Relaxed crystal structures

LuFeCuGe2 (I-4m2), relaxed in PBEsol:
{"group": "I-4m2", "cell": {"a": 3.939, "c": 10.097}, "sites": [["Lu", "2a", 0, 0, 0], ["Fe", "2c", 0, 0.5, 0.25], ["Cu", "2d", 0, 0.5, 0.75], ["Ge", "4e", 0, 0, 0.3783]]}
